Relaxed surfaces of Sr4Ir6O19 (I23)

Miller indices refer to the conventional cell with roughly a = 9.4 Å. A slab's termination, or an adsorbate's site, needn't be the most stable one. Unless it was free, the lattice is the bulk crystal's, which may come from another functional.

A (100) slab with N added as an adsorbate (Ir12NO38Sr8), relaxed in RPBE with the first 37 atoms held:
59
Lattice="9.4526 0 0 0 9.4526 0 0 0 25.6893" pbc="T T F"
O 0.055 3.189 6.554
O 9.398 6.264 6.554
Ir 0 4.726 7.503
O 1.93 4.705 7.678
O 7.522 4.747 7.678
O 4.726 4.726 7.9
Sr 1.343 1.621 8.139
Sr 8.11 7.831 8.139
O 3.433 0.032 9.13
Ir 6.251 4.686 9.117
Ir 3.202 4.767 9.117
O 6.019 9.421 9.13
O 6.267 2.719 9.181
O 3.232 2.769 9.202
O 0.003 3.457 9.176
O 9.45 5.996 9.176
O 3.185 6.734 9.181
O 6.22 6.683 9.202
O 0 0 9.308
Ir 4.752 1.529 9.364
Ir 4.7 7.923 9.364
O 4.726 4.726 10.427
Sr 7.969 1.368 10.718
Ir 0 4.726 10.676
O 7.482 4.693 10.667
O 1.97 4.759 10.667
Sr 1.484 8.084 10.718
O 4.754 1.543 11.277
O 4.699 7.91 11.277
O 0.027 3.184 11.912
O 9.425 6.269 11.912
O 2.756 0.033 12.523
Ir 4.726 0 12.513
Sr 3.242 3.358 12.471
Sr 6.21 6.095 12.471
O 6.696 9.42 12.523
O 0 0 12.762
Ir 0.028 3.182 13.807
O 1.552 7.481 13.755
O 1.361 4.706 13.866
O 4.72 4.71 13.899
O 7.899 7.415 13.906
O 4.735 1.258 14.02
O 1.526 1.977 14.035
O 8.139 4.7 13.954
O 4.721 8.174 13.996
Ir 1.527 0.018 14.052
O 7.978 1.94 14.074
Ir 0.003 6.232 14.115
Ir 7.936 9.392 14.055
Sr 3.305 6.319 15.019
Sr 6.052 3.114 15.079
O 0.013 9.333 15.264
O 2.795 9.387 15.49
O 6.662 9.424 15.489
Ir 4.733 9.413 15.675
N 0.189 6.247 15.795
O 4.786 1.484 16.64
O 4.668 7.873 16.609

A (100) slab with N added as an adsorbate (Ir12NO38Sr8), relaxed in RPBE with the first 37 atoms held:
59
Lattice="9.4526 0 0 0 9.4526 0 0 0 25.6893" pbc="T T F"
O 0.055 3.189 6.554
O 9.398 6.264 6.554
Ir 0 4.726 7.503
O 1.93 4.705 7.678
O 7.522 4.747 7.678
O 4.726 4.726 7.9
Sr 1.343 1.621 8.139
Sr 8.11 7.831 8.139
O 3.433 0.032 9.13
Ir 6.251 4.686 9.117
Ir 3.202 4.767 9.117
O 6.019 9.421 9.13
O 6.267 2.719 9.181
O 3.232 2.769 9.202
O 0.003 3.457 9.176
O 9.45 5.996 9.176
O 3.185 6.734 9.181
O 6.22 6.683 9.202
O 0 0 9.308
Ir 4.752 1.529 9.364
Ir 4.7 7.923 9.364
O 4.726 4.726 10.427
Sr 7.969 1.368 10.718
Ir 0 4.726 10.676
O 7.482 4.693 10.667
O 1.97 4.759 10.667
Sr 1.484 8.084 10.718
O 4.754 1.543 11.277
O 4.699 7.91 11.277
O 0.027 3.184 11.912
O 9.425 6.269 11.912
O 2.756 0.033 12.523
Ir 4.726 0 12.513
Sr 3.242 3.358 12.471
Sr 6.21 6.095 12.471
O 6.696 9.42 12.523
O 0 0 12.762
O 1.501 4.742 13.837
Ir 0.099 3.22 13.884
O 4.799 4.672 13.903
Ir 0.047 6.209 13.878
O 4.71 1.236 14.038
O 7.974 1.952 14.02
O 7.955 4.686 13.955
O 1.524 7.447 14.008
O 7.943 7.428 14.024
O 4.719 8.153 13.992
Ir 1.514 0.022 14.075
O 1.571 2.031 14.075
Ir 7.933 9.398 14.063
Sr 3.409 6.247 15.038
Sr 6.036 2.98 15.129
N 8.773 4.682 15.087
O 9.444 9.428 15.292
O 2.794 9.386 15.511
O 6.649 9.445 15.499
Ir 4.719 9.383 15.686
O 4.681 7.837 16.615
O 4.76 1.443 16.678

A (100) slab with N added as an adsorbate (Ir12NO38Sr8), relaxed in RPBE with the first 37 atoms held:
59
Lattice="9.4526 0 0 0 9.4526 0 0 0 25.6893" pbc="T T F"
O 0.055 3.189 6.554
O 9.398 6.264 6.554
Ir 0 4.726 7.503
O 1.93 4.705 7.678
O 7.522 4.747 7.678
O 4.726 4.726 7.9
Sr 1.343 1.621 8.139
Sr 8.11 7.831 8.139
O 3.433 0.032 9.13
Ir 6.251 4.686 9.117
Ir 3.202 4.767 9.117
O 6.019 9.421 9.13
O 6.267 2.719 9.181
O 3.232 2.769 9.202
O 0.003 3.457 9.176
O 9.45 5.996 9.176
O 3.185 6.734 9.181
O 6.22 6.683 9.202
O 0 0 9.308
Ir 4.752 1.529 9.364
Ir 4.7 7.923 9.364
O 4.726 4.726 10.427
Sr 7.969 1.368 10.718
Ir 0 4.726 10.676
O 7.482 4.693 10.667
O 1.97 4.759 10.667
Sr 1.484 8.084 10.718
O 4.754 1.543 11.277
O 4.699 7.91 11.277
O 0.027 3.184 11.912
O 9.425 6.269 11.912
O 2.756 0.033 12.523
Ir 4.726 0 12.513
Sr 3.242 3.358 12.471
Sr 6.21 6.095 12.471
O 6.696 9.42 12.523
O 0 0 12.762
Ir 0.034 3.232 13.825
O 4.726 4.736 13.837
Ir 9.42 6.289 13.832
O 4.711 1.301 14.044
O 1.534 2.02 13.994
O 7.974 1.977 13.952
O 1.319 4.788 14.039
O 1.476 7.536 13.961
O 7.922 7.49 14.011
Ir 7.929 0.001 14.062
Ir 1.528 0.072 14.065
O 8.153 4.723 14.064
O 4.727 8.186 14.088
Sr 3.31 6.298 14.912
Sr 6.12 3.19 15.049
O 0.005 0.022 15.278
O 6.706 0.096 15.529
O 2.764 9.417 15.542
Ir 4.727 0.193 15.67
O 4.8 1.798 16.599
N 4.72 8.336 16.917
O 4.539 7.2 17.266

A (100) slab with O added as an adsorbate (Ir12O39Sr8), relaxed in RPBE with the first 37 atoms held:
59
Lattice="9.4526 0 0 0 9.4526 0 0 0 25.6893" pbc="T T F"
O 0.055 3.189 6.554
O 9.398 6.264 6.554
Ir 0 4.726 7.503
O 1.93 4.705 7.678
O 7.522 4.747 7.678
O 4.726 4.726 7.9
Sr 1.343 1.621 8.139
Sr 8.11 7.831 8.139
O 3.433 0.032 9.13
Ir 6.251 4.686 9.117
Ir 3.202 4.767 9.117
O 6.019 9.421 9.13
O 6.267 2.719 9.181
O 3.232 2.769 9.202
O 0.003 3.457 9.176
O 9.45 5.996 9.176
O 3.185 6.734 9.181
O 6.22 6.683 9.202
O 0 0 9.308
Ir 4.752 1.529 9.364
Ir 4.7 7.923 9.364
O 4.726 4.726 10.427
Sr 7.969 1.368 10.718
Ir 0 4.726 10.676
O 7.482 4.693 10.667
O 1.97 4.759 10.667
Sr 1.484 8.084 10.718
O 4.754 1.543 11.277
O 4.699 7.91 11.277
O 0.027 3.184 11.912
O 9.425 6.269 11.912
O 2.756 0.033 12.523
Ir 4.726 0 12.513
Sr 3.242 3.358 12.471
Sr 6.21 6.095 12.471
O 6.696 9.42 12.523
O 0 0 12.762
O 1.369 4.692 13.73
O 1.566 7.489 13.717
Ir 0.035 3.171 13.803
O 4.716 4.717 13.911
O 8.178 4.68 13.944
Ir 0.031 6.212 13.942
O 7.946 7.407 13.945
O 4.74 1.254 14.021
O 1.517 1.966 14.046
O 4.717 8.169 13.995
O 7.986 1.932 14.11
Ir 1.533 9.449 14.053
Ir 7.94 9.376 14.061
Sr 6.054 3.121 15.091
Sr 3.22 6.293 15.064
O 0.019 9.323 15.261
O 2.799 9.378 15.488
O 6.66 9.409 15.493
O 0.367 6.126 15.705
Ir 4.735 9.391 15.675
O 4.786 1.465 16.634
O 4.666 7.855 16.609

A (100) slab with Cl added as an adsorbate (ClIr12O38Sr8), relaxed in RPBE with the first 37 atoms held:
59
Lattice="9.4526 0 0 0 9.4526 0 0 0 25.6893" pbc="T T F"
O 0.055 3.189 6.554
O 9.398 6.264 6.554
Ir 0 4.726 7.503
O 1.93 4.705 7.678
O 7.522 4.747 7.678
O 4.726 4.726 7.9
Sr 1.343 1.621 8.139
Sr 8.11 7.831 8.139
O 3.433 0.032 9.13
Ir 6.251 4.686 9.117
Ir 3.202 4.767 9.117
O 6.019 9.421 9.13
O 6.267 2.719 9.181
O 3.232 2.769 9.202
O 0.003 3.457 9.176
O 9.45 5.996 9.176
O 3.185 6.734 9.181
O 6.22 6.683 9.202
O 0 0 9.308
Ir 4.752 1.529 9.364
Ir 4.7 7.923 9.364
O 4.726 4.726 10.427
Sr 7.969 1.368 10.718
Ir 0 4.726 10.676
O 7.482 4.693 10.667
O 1.97 4.759 10.667
Sr 1.484 8.084 10.718
O 4.754 1.543 11.277
O 4.699 7.91 11.277
O 0.027 3.184 11.912
O 9.425 6.269 11.912
O 2.756 0.033 12.523
Ir 4.726 0 12.513
Sr 3.242 3.358 12.471
Sr 6.21 6.095 12.471
O 6.696 9.42 12.523
O 0 0 12.762
Ir 0.03 3.179 13.804
O 1.541 7.491 13.81
O 1.353 4.693 13.853
O 4.724 4.719 13.9
Ir 0.024 6.208 13.892
O 4.741 1.265 14.011
O 7.978 1.927 14.034
O 1.513 1.964 14.006
O 8.171 4.653 14.01
O 7.967 7.434 13.964
O 4.719 8.179 14.005
Ir 1.534 0.003 14.06
Ir 7.936 9.378 14.067
Sr 6.082 3.135 15.083
Sr 3.253 6.289 15.112
O 0.015 9.379 15.267
O 2.8 9.41 15.493
O 6.664 9.443 15.501
Ir 4.733 9.419 15.675
Cl 0.322 6.119 16.289
O 4.787 1.5 16.619
O 4.677 7.894 16.62

A (100) slab with Cl added as an adsorbate (ClIr12O38Sr8), relaxed in RPBE with the first 37 atoms held:
59
Lattice="9.4526 0 0 0 9.4526 0 0 0 25.6893" pbc="T T F"
O 0.055 3.189 6.554
O 9.398 6.264 6.554
Ir 0 4.726 7.503
O 1.93 4.705 7.678
O 7.522 4.747 7.678
O 4.726 4.726 7.9
Sr 1.343 1.621 8.139
Sr 8.11 7.831 8.139
O 3.433 0.032 9.13
Ir 6.251 4.686 9.117
Ir 3.202 4.767 9.117
O 6.019 9.421 9.13
O 6.267 2.719 9.181
O 3.232 2.769 9.202
O 0.003 3.457 9.176
O 9.45 5.996 9.176
O 3.185 6.734 9.181
O 6.22 6.683 9.202
O 0 0 9.308
Ir 4.752 1.529 9.364
Ir 4.7 7.923 9.364
O 4.726 4.726 10.427
Sr 7.969 1.368 10.718
Ir 0 4.726 10.676
O 7.482 4.693 10.667
O 1.97 4.759 10.667
Sr 1.484 8.084 10.718
O 4.754 1.543 11.277
O 4.699 7.91 11.277
O 0.027 3.184 11.912
O 9.425 6.269 11.912
O 2.756 0.033 12.523
Ir 4.726 0 12.513
Sr 3.242 3.358 12.471
Sr 6.21 6.095 12.471
O 6.696 9.42 12.523
O 0 0 12.762
Ir 0.005 3.19 13.826
O 4.728 4.725 13.754
Ir 9.447 6.262 13.826
O 4.732 1.268 14.005
O 1.502 1.989 14.011
O 7.957 1.969 14.044
O 1.277 4.737 14.037
O 8.176 4.715 14.039
O 1.495 7.483 14.044
O 7.95 7.463 14.01
O 4.721 8.183 14.004
Ir 1.528 0.025 14.076
Ir 7.925 9.427 14.076
Sr 5.991 3.282 15.237
Sr 3.462 6.168 15.235
O 0 0 15.285
O 6.64 0.014 15.496
O 2.814 9.436 15.496
Ir 4.727 9.45 15.681
O 4.756 1.488 16.647
O 4.7 7.957 16.643
Cl 4.721 4.723 17.309
